Relaxed structures from a DFT study of SO2 adsorbed on bare C54-TiSi2(001)

They can include metastable forms and reference structures, such as a clean host or a free molecule. Learned potentials proposed many of the starting structures, and made any amorphous part.

A slab (2 O, 1 S, 64 Si and 32 Ti atoms), relaxed in r2SCAN+rVV10 with the first 48 atoms held:
99
Lattice="12.5473 0 0 -1.763 12.492 0 0 0 23" pbc="T T F"
Si 4.962 0.254 5
Ti 2.242 0.781 5
Si 12.07 1.307 5
Si 9.447 1.816 5
Ti 6.727 2.342 5
Si 4.008 2.869 5
Si 1.384 3.377 5
Ti 11.212 3.904 5
Si 8.493 4.43 5
Si 5.869 4.939 5
Ti 3.15 5.465 5
Si 0.43 5.992 5
Si 10.354 6.5 5
Ti 7.635 7.027 5
Si 4.915 7.553 5
Si 2.292 8.062 5
Ti -0.428 8.588 5
Si 9.4 9.115 5
Si 6.776 9.623 5
Ti 4.057 10.15 5
Si 1.337 10.676 5
Si -1.286 11.184 5
Ti 8.542 11.711 5
Si 5.822 12.238 5
Ti 0 0 7.127
Si 9.828 0.527 7.127
Si 7.204 1.035 7.127
Ti 4.485 1.562 7.127
Si 1.765 2.088 7.127
Si 11.689 2.596 7.127
Ti 8.97 3.123 7.127
Si 6.25 3.65 7.127
Si 3.627 4.158 7.127
Ti 0.907 4.684 7.127
Si 10.735 5.211 7.127
Si 8.112 5.719 7.127
Ti 5.392 6.246 7.127
Si 2.673 6.773 7.127
Si 0.049 7.281 7.127
Ti 9.877 7.808 7.127
Si 7.157 8.334 7.127
Si 4.534 8.842 7.127
Ti 1.815 9.369 7.127
Si -0.905 9.896 7.127
Si 9.019 10.404 7.127
Ti 6.299 10.931 7.127
Si 3.58 11.457 7.127
Si 0.956 11.965 7.127
Ti 6.269 0 9.245
Si 8.046 2.057 9.243
Ti 2.683 3.119 9.247
Ti -0.875 6.253 9.24
Si 6.306 7.301 9.245
Ti 8.091 9.37 9.234
Si 3.536 0.571 9.287
Si 0.903 1.064 9.259
Ti 10.751 1.569 9.346
Si 5.423 2.57 9.326
Si -0.043 3.707 9.289
Si 9.891 4.188 9.289
Si 4.468 5.177 9.283
Si 1.859 5.674 9.292
Si 8.93 6.813 9.308
Ti 3.615 7.805 9.332
Si 0.912 8.3 9.26
Si 10.825 8.792 9.292
Si 5.355 9.937 9.283
Si 2.724 10.435 9.26
Ti 0.026 10.93 9.34
Si 9.883 11.419 9.258
Si 7.244 11.916 9.279
Ti 7.182 4.68 9.402
Si 11.278 0.045 11.377
Ti 8.595 0.733 11.37
Si 5.88 1.207 11.447
Si 3.14 1.873 11.428
Ti 0.366 2.384 11.387
Si 7.71 3.147 11.426
Si 10.218 3.053 11.428
Si 2.228 4.35 11.425
Si -0.462 5.051 11.448
Si 6.756 6.214 11.443
Si 4.197 6.361 11.387
Ti 1.444 6.987 11.402
Si 8.468 8.177 11.432
Ti 5.781 8.611 11.375
Si 3.085 9.306 11.374
Si 0.547 9.419 11.379
Ti 10.397 10.097 11.392
Si 7.627 10.568 11.44
Si 4.982 11.272 11.437
Ti 2.21 11.755 11.395
Si -0.501 12.442 11.384
Ti 4.925 3.871 11.546
Ti 9.381 5.528 11.466
Si 11.267 7.441 11.464
O 7.627 5.6 12.991
O 5.644 4.051 13.434
S 7.196 4.093 13.498

A slab (2 O, 1 S, 64 Si and 32 Ti atoms), relaxed in r2SCAN+rVV10 with the first 48 atoms held:
99
Lattice="12.5473 0 0 -1.763 12.492 0 0 0 23" pbc="T T F"
Si 4.962 0.254 5
Ti 2.242 0.781 5
Si 12.07 1.307 5
Si 9.447 1.816 5
Ti 6.727 2.342 5
Si 4.008 2.869 5
Si 1.384 3.377 5
Ti 11.212 3.904 5
Si 8.493 4.43 5
Si 5.869 4.939 5
Ti 3.15 5.465 5
Si 0.43 5.992 5
Si 10.354 6.5 5
Ti 7.635 7.027 5
Si 4.915 7.553 5
Si 2.292 8.062 5
Ti -0.428 8.588 5
Si 9.4 9.115 5
Si 6.776 9.623 5
Ti 4.057 10.15 5
Si 1.337 10.676 5
Si -1.286 11.184 5
Ti 8.542 11.711 5
Si 5.822 12.238 5
Ti 0 0 7.127
Si 9.828 0.527 7.127
Si 7.204 1.035 7.127
Ti 4.485 1.562 7.127
Si 1.765 2.088 7.127
Si 11.689 2.596 7.127
Ti 8.97 3.123 7.127
Si 6.25 3.65 7.127
Si 3.627 4.158 7.127
Ti 0.907 4.684 7.127
Si 10.735 5.211 7.127
Si 8.112 5.719 7.127
Ti 5.392 6.246 7.127
Si 2.673 6.773 7.127
Si 0.049 7.281 7.127
Ti 9.877 7.808 7.127
Si 7.157 8.334 7.127
Si 4.534 8.842 7.127
Ti 1.815 9.369 7.127
Si -0.905 9.896 7.127
Si 9.019 10.404 7.127
Ti 6.299 10.931 7.127
Si 3.58 11.457 7.127
Si 0.956 11.965 7.127
Ti 6.272 0.005 9.249
Si 8.05 2.072 9.249
Ti -0.878 6.245 9.241
Si 6.296 7.315 9.245
Si 3.545 0.559 9.284
Si 0.918 1.057 9.262
Ti 10.77 1.547 9.3
Si 5.425 2.575 9.315
Ti 2.685 3.119 9.261
Si -0.031 3.698 9.29
Si 9.898 4.164 9.275
Si 4.46 5.19 9.29
Si 1.849 5.69 9.282
Si 8.931 6.795 9.31
Ti 3.605 7.813 9.305
Si 0.896 8.306 9.259
Si 10.824 8.794 9.294
Ti 8.094 9.362 9.265
Si 5.35 9.949 9.282
Si 2.728 10.432 9.261
Ti 0.023 10.931 9.338
Si 9.876 11.422 9.263
Si 7.245 11.93 9.287
Ti 7.174 4.688 9.403
Si 11.259 0.076 11.38
Ti 8.586 0.781 11.385
Si 5.884 1.242 11.448
Si 3.194 1.821 11.409
Ti 0.403 2.384 11.393
Si 10.269 2.935 11.359
Si 7.79 3.244 11.448
Si 2.208 4.416 11.398
Si -0.449 5.045 11.441
Si 6.681 6.242 11.434
Si 4.126 6.406 11.381
Ti 1.408 7 11.406
Ti 5.762 8.637 11.377
Si 3.081 9.264 11.366
Si 0.54 9.442 11.376
Ti 10.374 10.1 11.4
Si 7.604 10.611 11.434
Si 4.98 11.291 11.438
Ti 2.23 11.737 11.403
Si -0.498 12.43 11.39
Ti 4.933 3.865 11.535
Ti 9.402 5.448 11.463
Si 11.205 7.435 11.453
Si 8.514 8.091 11.462
O 8.114 4.275 13.008
O 5.614 4.192 13.409
S 6.829 5.162 13.508

A slab (2 O, 1 S, 64 Si and 32 Ti atoms), relaxed in r2SCAN+rVV10 with the first 48 atoms held:
99
Lattice="12.5473 0 0 -1.763 12.492 0 0 0 23" pbc="T T F"
Si 4.962 0.254 5
Ti 2.242 0.781 5
Si 12.07 1.307 5
Si 9.447 1.816 5
Ti 6.727 2.342 5
Si 4.008 2.869 5
Si 1.384 3.377 5
Ti 11.212 3.904 5
Si 8.493 4.43 5
Si 5.869 4.939 5
Ti 3.15 5.465 5
Si 0.43 5.992 5
Si 10.354 6.5 5
Ti 7.635 7.027 5
Si 4.915 7.553 5
Si 2.292 8.062 5
Ti -0.428 8.588 5
Si 9.4 9.115 5
Si 6.776 9.623 5
Ti 4.057 10.15 5
Si 1.337 10.676 5
Si -1.286 11.184 5
Ti 8.542 11.711 5
Si 5.822 12.238 5
Ti 0 0 7.127
Si 9.828 0.527 7.127
Si 7.204 1.035 7.127
Ti 4.485 1.562 7.127
Si 1.765 2.088 7.127
Si 11.689 2.596 7.127
Ti 8.97 3.123 7.127
Si 6.25 3.65 7.127
Si 3.627 4.158 7.127
Ti 0.907 4.684 7.127
Si 10.735 5.211 7.127
Si 8.112 5.719 7.127
Ti 5.392 6.246 7.127
Si 2.673 6.773 7.127
Si 0.049 7.281 7.127
Ti 9.877 7.808 7.127
Si 7.157 8.334 7.127
Si 4.534 8.842 7.127
Ti 1.815 9.369 7.127
Si -0.905 9.896 7.127
Si 9.019 10.404 7.127
Ti 6.299 10.931 7.127
Si 3.58 11.457 7.127
Si 0.956 11.965 7.127
Si 5.372 9.873 9.232
Si 9.853 11.44 9.227
Si 3.544 0.547 9.26
Si 0.927 1.041 9.265
Si 8.06 2.075 9.283
Si 5.42 2.581 9.257
Ti 2.7 3.134 9.298
Si -0.036 3.687 9.328
Si 9.91 4.169 9.28
Ti 7.185 4.681 9.333
Si 4.465 5.209 9.252
Si 1.832 5.714 9.28
Ti 11.648 6.27 9.265
Si 8.928 6.822 9.282
Si 6.304 7.296 9.255
Ti 3.588 7.804 9.321
Si 0.874 8.327 9.259
Si 10.809 8.831 9.255
Ti 8.073 9.375 9.267
Si 2.727 10.411 9.252
Ti 0.028 10.943 9.302
Si 7.254 11.909 9.348
Ti 4.504 12.483 9.309
Ti 10.759 1.552 9.36
Si 4.969 10.998 11.317
Si 11.259 0.054 11.41
Si 5.783 1.429 11.371
Si 3.204 1.726 11.373
Si 7.711 3.233 11.431
Ti 4.973 3.898 11.368
Si 2.054 4.496 11.384
Ti 9.377 5.506 11.377
Si 6.672 6.16 11.371
Si 4.107 6.317 11.369
Ti 1.38 7.031 11.4
Si 11.123 7.636 11.428
Ti 5.819 8.616 11.375
Si 3.035 9.266 11.371
Si 0.503 9.511 11.364
Ti 10.342 10.146 11.354
Ti 2.242 11.723 11.373
Si -0.535 12.35 11.401
Ti 8.557 0.774 11.477
Ti 0.381 2.337 11.451
Si 10.251 3.023 11.518
Si 8.531 8.151 11.483
Si -0.634 5.429 11.684
Si 7.713 10.48 11.673
O 11.495 2.715 12.617
O 7.179 11.737 12.947
S 10.049 0.497 13.361

A slab (2 O, 1 S, 64 Si and 32 Ti atoms), relaxed in r2SCAN+rVV10 with the first 48 atoms held:
99
Lattice="12.5473 0 0 -1.763 12.492 0 0 0 23" pbc="T T F"
Si 4.962 0.254 5
Ti 2.242 0.781 5
Si 12.07 1.307 5
Si 9.447 1.816 5
Ti 6.727 2.342 5
Si 4.008 2.869 5
Si 1.384 3.377 5
Ti 11.212 3.904 5
Si 8.493 4.43 5
Si 5.869 4.939 5
Ti 3.15 5.465 5
Si 0.43 5.992 5
Si 10.354 6.5 5
Ti 7.635 7.027 5
Si 4.915 7.553 5
Si 2.292 8.062 5
Ti -0.428 8.588 5
Si 9.4 9.115 5
Si 6.776 9.623 5
Ti 4.057 10.15 5
Si 1.337 10.676 5
Si -1.286 11.184 5
Ti 8.542 11.711 5
Si 5.822 12.238 5
Ti 0 0 7.127
Si 9.828 0.527 7.127
Si 7.204 1.035 7.127
Ti 4.485 1.562 7.127
Si 1.765 2.088 7.127
Si 11.689 2.596 7.127
Ti 8.97 3.123 7.127
Si 6.25 3.65 7.127
Si 3.627 4.158 7.127
Ti 0.907 4.684 7.127
Si 10.735 5.211 7.127
Si 8.112 5.719 7.127
Ti 5.392 6.246 7.127
Si 2.673 6.773 7.127
Si 0.049 7.281 7.127
Ti 9.877 7.808 7.127
Si 7.157 8.334 7.127
Si 4.534 8.842 7.127
Ti 1.815 9.369 7.127
Si -0.905 9.896 7.127
Si 9.019 10.404 7.127
Ti 6.299 10.931 7.127
Si 3.58 11.457 7.127
Si 0.956 11.965 7.127
Ti 10.777 1.535 9.225
Ti 3.579 7.838 9.214
Ti 0.016 10.915 9.234
Si 7.227 11.979 9.246
Si 3.601 0.476 9.254
Si 0.953 0.984 9.298
Si 8.04 2.1 9.253
Si 5.371 2.615 9.298
Si 0.001 3.612 9.25
Si 4.433 5.288 9.309
Si 1.805 5.736 9.264
Ti 11.66 6.251 9.343
Si 8.95 6.749 9.271
Si 6.317 7.285 9.251
Si 0.863 8.377 9.28
Si 10.778 8.878 9.258
Ti 8.082 9.374 9.324
Si 5.369 9.905 9.253
Si 2.747 10.377 9.262
Si 9.85 11.478 9.271
Ti 4.516 12.484 9.315
Ti 2.708 3.12 9.351
Si 9.905 4.085 9.361
Ti 7.16 4.698 9.397
Si 11.254 0.267 11.399
Ti 8.513 0.815 11.355
Si 3.008 1.51 11.356
Si 5.919 1.49 11.375
Ti 0.496 2.306 11.395
Si 2.203 4.64 11.389
Si -0.355 4.727 11.358
Si 4.006 6.727 11.424
Ti 1.312 7.06 11.382
Si 11.133 7.791 11.389
Si 8.561 7.886 11.4
Ti 5.862 8.591 11.355
Si 3.141 9.101 11.395
Si 0.519 9.678 11.418
Ti 10.309 10.212 11.401
Si 7.604 10.853 11.368
Si 5.089 11.063 11.384
Ti 2.355 11.682 11.39
Si 10.411 2.535 11.514
Ti 4.92 3.96 11.45
Ti 9.51 5.478 11.472
Si -0.347 12.068 11.489
Si 7.872 3.363 11.572
Si 6.478 6.097 11.569
O 4.446 1.115 12.32
O 8.64 4.375 12.682
S 5.818 4.897 13.341

A slab (2 O, 1 S, 64 Si and 32 Ti atoms), relaxed in rev-vdW-DF2 with the first 48 atoms held:
99
Lattice="12.6175 0 0 -1.7729 12.5619 0 0 0 23.1288" pbc="T T F"
Si 4.99 0.255 5.028
Ti 2.255 0.785 5.028
Si 12.138 1.314 5.028
Si 9.5 1.826 5.028
Ti 6.765 2.355 5.028
Si 4.03 2.885 5.028
Si 1.392 3.396 5.028
Ti 11.275 3.926 5.028
Si 8.541 4.455 5.028
Si 5.902 4.967 5.028
Ti 3.168 5.496 5.028
Si 0.432 6.026 5.028
Si 10.412 6.536 5.028
Ti 7.678 7.066 5.028
Si 4.942 7.595 5.028
Si 2.305 8.107 5.028
Ti -0.43 8.636 5.028
Si 9.453 9.166 5.028
Si 6.814 9.677 5.028
Ti 4.08 10.207 5.028
Si 1.344 10.736 5.028
Si -1.293 11.247 5.028
Ti 8.59 11.777 5.028
Si 5.855 12.306 5.028
Ti 0 0 7.167
Si 9.883 0.53 7.167
Si 7.244 1.041 7.167
Ti 4.51 1.571 7.167
Si 1.775 2.1 7.167
Si 11.755 2.611 7.167
Ti 9.02 3.141 7.167
Si 6.285 3.67 7.167
Si 3.647 4.181 7.167
Ti 0.912 4.71 7.167
Si 10.795 5.24 7.167
Si 8.157 5.751 7.167
Ti 5.422 6.281 7.167
Si 2.688 6.811 7.167
Si 0.049 7.322 7.167
Ti 9.932 7.852 7.167
Si 7.197 8.381 7.167
Si 4.559 8.892 7.167
Ti 1.825 9.421 7.167
Si -0.91 9.951 7.167
Si 9.069 10.462 7.167
Ti 6.334 10.992 7.167
Si 3.6 11.521 7.167
Si 0.961 12.032 7.167
Si 3.57 0.557 9.327
Si 0.907 1.06 9.313
Si 8.105 2.064 9.288
Ti 2.696 3.138 9.32
Si -0.037 3.726 9.335
Si 9.941 4.201 9.344
Si 4.497 5.22 9.339
Si 1.856 5.727 9.331
Ti -0.882 6.29 9.293
Si 6.334 7.342 9.289
Si 0.913 8.36 9.312
Si 10.876 8.847 9.344
Ti 8.137 9.421 9.289
Si 5.393 9.988 9.331
Si 2.739 10.481 9.312
Si 9.943 11.489 9.312
Si 7.282 11.982 9.325
Ti 4.535 12.557 9.298
Ti 10.817 1.578 9.389
Si 5.444 2.585 9.374
Si 8.99 6.846 9.359
Ti 3.633 7.849 9.37
Ti 0.026 10.994 9.38
Ti 7.218 4.702 9.453
Si 11.333 0.071 11.444
Ti 8.634 0.736 11.421
Ti 0.393 2.398 11.434
Ti 5.823 8.65 11.426
Si 3.113 9.32 11.439
Si 0.539 9.512 11.442
Ti 10.441 10.163 11.449
Ti 2.243 11.803 11.447
Si 5.914 1.224 11.505
Si 3.222 1.814 11.466
Si 10.286 3.037 11.496
Si 7.754 3.168 11.48
Si 2.211 4.462 11.46
Si -0.467 5.061 11.508
Ti 9.429 5.542 11.521
Si 6.789 6.236 11.5
Si 4.194 6.422 11.46
Ti 1.425 7.047 11.455
Si 11.299 7.491 11.526
Si 8.53 8.208 11.494
Si 7.657 10.637 11.505
Si 5.02 11.316 11.5
Si -0.493 12.49 11.454
Ti 4.948 3.905 11.588
O 7.698 5.631 13.055
O 5.672 4.08 13.481
S 7.24 4.11 13.575

A slab (2 O, 1 S, 64 Si and 32 Ti atoms), relaxed in vdW-DF2 with the first 48 atoms held:
99
Lattice="12.8861 0 0 -1.8106 12.8293 0 0 0 23.621" pbc="T T F"
Si 5.096 0.261 5.135
Ti 2.303 0.802 5.135
Si 12.396 1.342 5.135
Si 9.702 1.865 5.135
Ti 6.909 2.405 5.135
Si 4.116 2.946 5.135
Si 1.421 3.468 5.135
Ti 11.515 4.009 5.135
Si 8.722 4.55 5.135
Si 6.028 5.072 5.135
Ti 3.235 5.613 5.135
Si 0.442 6.154 5.135
Si 10.634 6.676 5.135
Ti 7.841 7.217 5.135
Si 5.048 7.757 5.135
Si 2.354 8.28 5.135
Ti -0.44 8.82 5.135
Si 9.654 9.361 5.135
Si 6.959 9.883 5.135
Ti 4.166 10.424 5.135
Si 1.373 10.964 5.135
Si -1.321 11.486 5.135
Ti 8.773 12.027 5.135
Si 5.979 12.568 5.135
Ti 0 0 7.319
Si 10.093 0.541 7.319
Si 7.399 1.063 7.319
Ti 4.606 1.604 7.319
Si 1.813 2.144 7.319
Si 12.005 2.666 7.319
Ti 9.212 3.207 7.319
Si 6.419 3.749 7.319
Si 3.725 4.27 7.319
Ti 0.931 4.811 7.319
Si 11.025 5.352 7.319
Si 8.331 5.873 7.319
Ti 5.538 6.415 7.319
Si 2.745 6.956 7.319
Si 0.05 7.478 7.319
Ti 10.144 8.019 7.319
Si 7.35 8.559 7.319
Si 4.656 9.081 7.319
Ti 1.864 9.622 7.319
Si -0.929 10.163 7.319
Si 9.262 10.685 7.319
Ti 6.469 11.226 7.319
Si 3.677 11.766 7.319
Si 0.982 12.288 7.319
Si 0.851 1.121 9.428
Si 6.489 7.463 9.438
Si 10.983 9.151 9.438
Si 3.792 0.5 9.466
Si 8.247 2.095 9.479
Si -0.036 3.85 9.467
Si 4.595 5.32 9.524
Si 1.916 5.794 9.503
Si 1.036 8.502 9.464
Ti 8.289 9.622 9.46
Si 5.5 10.211 9.478
Si 2.76 10.653 9.55
Ti 0 11.252 9.533
Si 10.102 11.801 9.511
Si 7.476 12.219 9.514
Ti 4.661 12.806 9.541
Ti 11.073 1.604 9.577
Si 5.558 2.668 9.597
Ti 2.768 3.171 9.562
Si 10.162 4.266 9.554
Ti 11.963 6.477 9.568
Si 9.198 7.034 9.613
Ti 3.715 7.996 9.588
Ti 7.398 4.794 9.657
Si 2.07 0.439 11.437
Si -0.346 9.079 11.377
Ti 5.86 8.768 11.535
Ti 8.904 0.734 11.598
Ti 0.416 2.492 11.584
Ti 1.485 7.177 11.641
Ti 10.333 10.354 11.63
Ti 2.544 12.127 11.633
Si 12.356 0.077 11.741
Si 10.568 3.087 11.732
Si 8.143 3.225 11.738
Si 2.215 4.645 11.728
Si -0.32 4.992 11.665
Ti 9.656 5.652 11.717
Si 6.971 6.395 11.716
Si 4.399 6.497 11.684
Si 2.943 9.518 11.739
Ti 5.009 3.995 11.774
Si 8.516 8.463 11.832
Si 7.676 10.793 11.83
Si 5.202 11.264 11.756
Si 6.422 0.688 12.197
Si 2.954 2.502 12.457
Si 11.789 7.051 12.535
O 7.853 5.778 13.29
O 5.893 4.053 13.631
S 7.458 4.21 13.841

A slab (2 O, 1 S, 64 Si and 32 Ti atoms), relaxed in optB88-vdW with the first 48 atoms held:
99
Lattice="12.6778 0 0 -1.7814 12.6219 0 0 0 23.2392" pbc="T T F"
Si 5.014 0.257 5.052
Ti 2.265 0.789 5.052
Si 12.195 1.321 5.052
Si 9.545 1.835 5.052
Ti 6.797 2.366 5.052
Si 4.05 2.899 5.052
Si 1.398 3.412 5.052
Ti 11.329 3.945 5.052
Si 8.581 4.476 5.052
Si 5.93 4.99 5.052
Ti 3.183 5.522 5.052
Si 0.434 6.054 5.052
Si 10.462 6.568 5.052
Ti 7.714 7.1 5.052
Si 4.966 7.632 5.052
Si 2.316 8.146 5.052
Ti -0.433 8.677 5.052
Si 9.498 9.21 5.052
Si 6.847 9.723 5.052
Ti 4.099 10.256 5.052
Si 1.351 10.787 5.052
Si -1.299 11.3 5.052
Ti 8.631 11.833 5.052
Si 5.883 12.365 5.052
Ti 0 0 7.201
Si 9.93 0.532 7.201
Si 7.279 1.046 7.201
Ti 4.532 1.578 7.201
Si 1.783 2.11 7.201
Si 11.811 2.623 7.201
Ti 9.063 3.156 7.201
Si 6.315 3.688 7.201
Si 3.665 4.201 7.201
Ti 0.916 4.733 7.201
Si 10.847 5.265 7.201
Si 8.196 5.779 7.201
Ti 5.448 6.311 7.201
Si 2.701 6.843 7.201
Si 0.049 7.357 7.201
Ti 9.98 7.889 7.201
Si 7.231 8.421 7.201
Si 4.581 8.934 7.201
Ti 1.834 9.466 7.201
Si -0.914 9.999 7.201
Si 9.113 10.512 7.201
Ti 6.364 11.045 7.201
Si 3.617 11.576 7.201
Si 0.966 12.089 7.201
Si 8.141 2.077 9.326
Ti 2.708 3.153 9.338
Ti -0.884 6.317 9.327
Si 6.363 7.377 9.325
Ti 8.175 9.467 9.323
Ti 4.554 12.619 9.333
Si 3.582 0.579 9.375
Si 0.903 1.07 9.352
Ti 10.865 1.584 9.443
Si 5.473 2.595 9.423
Si -0.04 3.752 9.374
Si 9.986 4.226 9.384
Si 4.521 5.238 9.378
Si 1.872 5.731 9.382
Si 9.031 6.887 9.404
Ti 3.651 7.887 9.427
Si 0.928 8.393 9.352
Si 10.929 8.877 9.383
Si 5.416 10.045 9.373
Si 2.744 10.539 9.353
Ti 0.026 11.046 9.436
Si 9.995 11.539 9.352
Si 7.316 12.033 9.365
Ti 7.254 4.725 9.499
Si 11.401 0.034 11.497
Ti 8.691 0.742 11.451
Si 3.197 1.886 11.539
Ti 0.365 2.412 11.466
Si 10.322 3.085 11.545
Si 7.8 3.171 11.534
Si 2.232 4.401 11.535
Si 4.237 6.428 11.504
Ti 1.458 7.065 11.486
Ti 5.835 8.691 11.458
Si 3.107 9.407 11.494
Si 0.544 9.513 11.495
Ti 10.501 10.195 11.478
Ti 2.239 11.879 11.479
Si -0.502 12.585 11.503
Si 5.95 1.206 11.565
Ti 4.969 3.919 11.638
Si -0.462 5.113 11.573
Ti 9.471 5.581 11.56
Si 6.82 6.277 11.551
Si 11.384 7.482 11.602
Si 8.548 8.278 11.555
Si 7.688 10.67 11.566
Si 5.049 11.389 11.558
O 7.732 5.661 13.095
O 5.71 4.096 13.529
S 7.279 4.137 13.631

The free adsorbate (2 O and 1 S atoms), relaxed in optB88-vdW:
3
pbc="F F F"
O -1.266 0.146 0.011
S 0.038 -0.488 -0.034
O 1.227 0.341 0.023

A slab (2 O, 1 S, 64 Si and 32 Ti atoms), relaxed in rev-vdW-DF2 with the first 48 atoms held:
99
Lattice="12.6175 0 0 -1.7729 12.5619 0 0 0 23.1288" pbc="T T F"
Si 4.99 0.255 5.028
Ti 2.255 0.785 5.028
Si 12.138 1.314 5.028
Si 9.5 1.826 5.028
Ti 6.765 2.355 5.028
Si 4.03 2.885 5.028
Si 1.392 3.396 5.028
Ti 11.275 3.926 5.028
Si 8.541 4.455 5.028
Si 5.902 4.967 5.028
Ti 3.168 5.496 5.028
Si 0.432 6.026 5.028
Si 10.412 6.536 5.028
Ti 7.678 7.066 5.028
Si 4.942 7.595 5.028
Si 2.305 8.107 5.028
Ti -0.43 8.636 5.028
Si 9.453 9.166 5.028
Si 6.814 9.677 5.028
Ti 4.08 10.207 5.028
Si 1.344 10.736 5.028
Si -1.293 11.247 5.028
Ti 8.59 11.777 5.028
Si 5.855 12.306 5.028
Ti 0 0 7.167
Si 9.883 0.53 7.167
Si 7.244 1.041 7.167
Ti 4.51 1.571 7.167
Si 1.775 2.1 7.167
Si 11.755 2.611 7.167
Ti 9.02 3.141 7.167
Si 6.285 3.67 7.167
Si 3.647 4.181 7.167
Ti 0.912 4.71 7.167
Si 10.795 5.24 7.167
Si 8.157 5.751 7.167
Ti 5.422 6.281 7.167
Si 2.688 6.811 7.167
Si 0.049 7.322 7.167
Ti 9.932 7.852 7.167
Si 7.197 8.381 7.167
Si 4.559 8.892 7.167
Ti 1.825 9.421 7.167
Si -0.91 9.951 7.167
Si 9.069 10.462 7.167
Ti 6.334 10.992 7.167
Si 3.6 11.521 7.167
Si 0.961 12.032 7.167
Si 3.624 0.489 9.31
Si 0.948 0.992 9.349
Ti 10.836 1.544 9.283
Si 8.095 2.107 9.299
Si 5.399 2.626 9.347
Si 0.005 3.639 9.303
Si 1.812 5.762 9.314
Si 9.005 6.789 9.321
Si 6.348 7.326 9.294
Ti 3.602 7.881 9.267
Si 0.877 8.418 9.326
Si 10.834 8.919 9.313
Si 5.407 9.964 9.306
Si 2.758 10.435 9.309
Ti 0.017 10.976 9.286
Si 9.911 11.543 9.318
Si 7.263 12.04 9.3
Ti 2.725 3.137 9.394
Si 9.954 4.112 9.411
Ti 7.2 4.721 9.446
Si 4.468 5.317 9.365
Ti 11.727 6.287 9.386
Ti 8.128 9.427 9.37
Ti 4.54 12.551 9.362
Ti 8.556 0.817 11.409
Si 3.021 1.548 11.431
Si 5.947 1.477 11.443
Ti 0.488 2.33 11.449
Si -0.36 4.776 11.423
Ti 1.335 7.096 11.432
Ti 5.9 8.635 11.406
Ti 10.374 10.263 11.449
Si 7.647 10.897 11.44
Ti 2.366 11.754 11.439
Si 11.327 0.25 11.471
Ti 4.955 3.971 11.497
Si 2.227 4.653 11.454
Ti 9.56 5.516 11.518
Si 4.033 6.776 11.503
Si 11.206 7.814 11.457
Si 8.613 7.95 11.468
Si 3.166 9.168 11.459
Si 0.533 9.714 11.474
Si 5.113 11.13 11.457
Si -0.357 12.152 11.544
Si 10.473 2.516 11.617
Si 7.893 3.389 11.64
Si 6.538 6.124 11.624
O 4.462 1.08 12.396
O 8.711 4.403 12.741
S 5.849 4.904 13.395

A slab (2 O, 1 S, 64 Si and 32 Ti atoms), relaxed in vdW-DF2 with the first 48 atoms held:
99
Lattice="12.8861 0 0 -1.8106 12.8293 0 0 0 23.621" pbc="T T F"
Si 5.096 0.261 5.135
Ti 2.303 0.802 5.135
Si 12.396 1.342 5.135
Si 9.702 1.865 5.135
Ti 6.909 2.405 5.135
Si 4.116 2.946 5.135
Si 1.421 3.468 5.135
Ti 11.515 4.009 5.135
Si 8.722 4.55 5.135
Si 6.028 5.072 5.135
Ti 3.235 5.613 5.135
Si 0.442 6.154 5.135
Si 10.634 6.676 5.135
Ti 7.841 7.217 5.135
Si 5.048 7.757 5.135
Si 2.354 8.28 5.135
Ti -0.44 8.82 5.135
Si 9.654 9.361 5.135
Si 6.959 9.883 5.135
Ti 4.166 10.424 5.135
Si 1.373 10.964 5.135
Si -1.321 11.486 5.135
Ti 8.773 12.027 5.135
Si 5.979 12.568 5.135
Ti 0 0 7.319
Si 10.093 0.541 7.319
Si 7.399 1.063 7.319
Ti 4.606 1.604 7.319
Si 1.813 2.144 7.319
Si 12.005 2.666 7.319
Ti 9.212 3.207 7.319
Si 6.419 3.749 7.319
Si 3.725 4.27 7.319
Ti 0.931 4.811 7.319
Si 11.025 5.352 7.319
Si 8.331 5.873 7.319
Ti 5.538 6.415 7.319
Si 2.745 6.956 7.319
Si 0.05 7.478 7.319
Ti 10.144 8.019 7.319
Si 7.35 8.559 7.319
Si 4.656 9.081 7.319
Ti 1.864 9.622 7.319
Si -0.929 10.163 7.319
Si 9.262 10.685 7.319
Ti 6.469 11.226 7.319
Si 3.677 11.766 7.319
Si 0.982 12.288 7.319
Si 6.417 7.525 9.436
Ti 6.465 0.008 9.548
Si 3.691 0.52 9.507
Si 0.916 1.069 9.51
Si 8.329 2.184 9.507
Si 5.474 2.684 9.502
Si -0.027 3.766 9.505
Si 10.147 4.25 9.486
Si 4.534 5.358 9.484
Si 1.926 5.849 9.513
Si 9.259 6.867 9.461
Ti 3.693 8.04 9.51
Si 0.888 8.597 9.534
Si 11.125 9.075 9.528
Si 5.525 10.216 9.484
Si 2.834 10.649 9.461
Ti 0.029 11.203 9.525
Si 10.153 11.812 9.532
Si 7.46 12.254 9.481
Ti 11.059 1.577 9.582
Ti 2.766 3.198 9.559
Ti 7.292 4.829 9.608
Ti -0.909 6.456 9.568
Ti 8.31 9.57 9.576
Ti 8.71 0.787 11.585
Ti 0.432 2.447 11.618
Ti 5.115 4.037 11.647
Ti 1.483 7.217 11.62
Si 8.448 7.704 11.611
Ti 6.035 8.851 11.558
Ti 10.787 10.525 11.645
Si 7.768 11.086 11.649
Ti 2.489 12.015 11.617
Si 2.901 1.381 11.693
Si 5.997 1.582 11.654
Si 2.23 4.7 11.69
Si -0.24 4.967 11.685
Ti 9.922 5.538 11.671
Si 3.309 9.579 11.716
Si 5.266 11.356 11.691
Si 7.967 3.353 11.817
Si 10.974 7.978 11.775
Si 0.676 9.762 11.776
Si 6.287 6.303 11.893
Si 9.611 12.777 11.916
Si 3.963 7.391 12.184
Si -0.061 12.002 12.172
Si 10.807 2.12 12.283
O 4.524 1.101 12.567
O 8.898 4.389 12.766
S 5.762 5.068 13.672
